Relaxed structures: Al0.5625Ga0.4375As0.875Sb0.125/In0.125Ga0.875As0.3125P0.6875 on GaAs(001)

Each layer is strained to the substrate's lattice, and an alloy is one quasirandom cell.

A superlattice of the two layers (Al15As30Ga30In3P15Sb3), relaxed in r2SCAN:
96
Lattice="7.9917 0 0 0 7.9917 0 0 0 33.7718" pbc="T T T"
Al 0.097 3.945 0.717
Al 3.902 3.989 0.683
Ga 3.981 0.008 0.763
Al 0.013 0.05 0.825
As 2.009 0.01 2.228
As 5.983 0.019 2.21
As 2.007 3.989 2.219
Sb 5.987 3.983 2.216
Al 2.001 1.995 3.649
Al 2.001 6 3.64
Al 5.989 1.898 3.743
Ga 5.992 6.085 3.708
As 0.02 1.984 5.11
As 3.974 1.989 5.087
As 0.016 6.009 5.1
As 3.981 6.006 5.098
Ga 3.982 0.014 6.506
Al 0 3.999 6.52
Al 3.997 3.982 6.492
Ga 0.014 7.988 6.541
As 2.018 0.02 7.93
As 5.974 0.013 7.93
As 2.018 3.979 7.923
As 5.974 3.977 7.922
Ga 2.077 6.01 9.292
Ga 5.901 5.989 9.314
Al 2.01 1.988 9.369
Ga 5.985 1.999 9.385
As 0.018 1.979 10.791
As 3.983 1.983 10.817
Sb 0.006 5.998 10.808
As 3.976 6.009 10.81
Al 3.905 3.997 12.204
Ga 4 0.002 12.283
Al 7.988 0.098 12.333
Al 0.109 3.884 12.29
As 1.994 0.017 13.72
As 6 0.027 13.745
As 2.029 3.98 13.771
Sb 5.98 3.984 13.768
Al 2.004 1.972 15.182
Al 1.986 6.021 15.154
Al 6 1.896 15.295
Ga 6.023 6.095 15.251
As 3.97 1.888 16.595
As 3.974 6.102 16.574
As 0.036 1.989 16.664
As 0.038 6.007 16.667
Ga 0.026 0.005 18.099
Ga 3.973 0.003 18.097
Ga 0.047 3.993 18.105
In 3.961 3.994 18.079
As 2.003 0.012 19.525
As 5.991 0.011 19.493
P 1.918 3.975 19.554
As 6.079 3.985 19.558
Ga 1.981 2.034 20.935
Ga 2.019 5.949 20.851
Ga 5.965 6.005 20.908
Ga 6.003 1.988 20.96
As 0.023 5.997 22.242
P 3.967 5.982 22.203
P 0.003 1.998 22.286
P 3.987 2.008 22.26
Ga 3.968 7.965 23.549
Ga 0.022 0.024 23.601
Ga 0.013 3.977 23.618
Ga 3.979 4.022 23.565
P 5.99 7.897 24.835
P 2.012 3.996 24.943
P 5.979 4.093 24.86
P 1.997 7.99 24.919
Ga 2.027 1.982 26.242
In 5.966 1.993 26.248
Ga 1.989 6.007 26.263
Ga 6.005 6.002 26.256
P 3.893 1.916 27.645
P 0.005 5.984 27.633
P 3.996 6.074 27.551
As 0.097 2.014 27.728
In 3.937 4.016 29.03
Ga 0.006 7.926 29.016
Ga 3.98 7.972 28.962
Ga 0.06 4.066 29.081
As 2.01 7.963 30.4
As 5.974 7.987 30.405
P 1.919 4.019 30.536
As 6.068 4.002 30.502
Ga 1.982 1.993 31.802
Ga 2.025 5.996 31.83
Ga 6.004 1.978 31.869
Ga 5.953 6.015 31.863
P 0.025 1.962 33.183
P 3.968 1.983 33.153
As 0.013 6.029 33.215
P 3.971 6.01 33.189
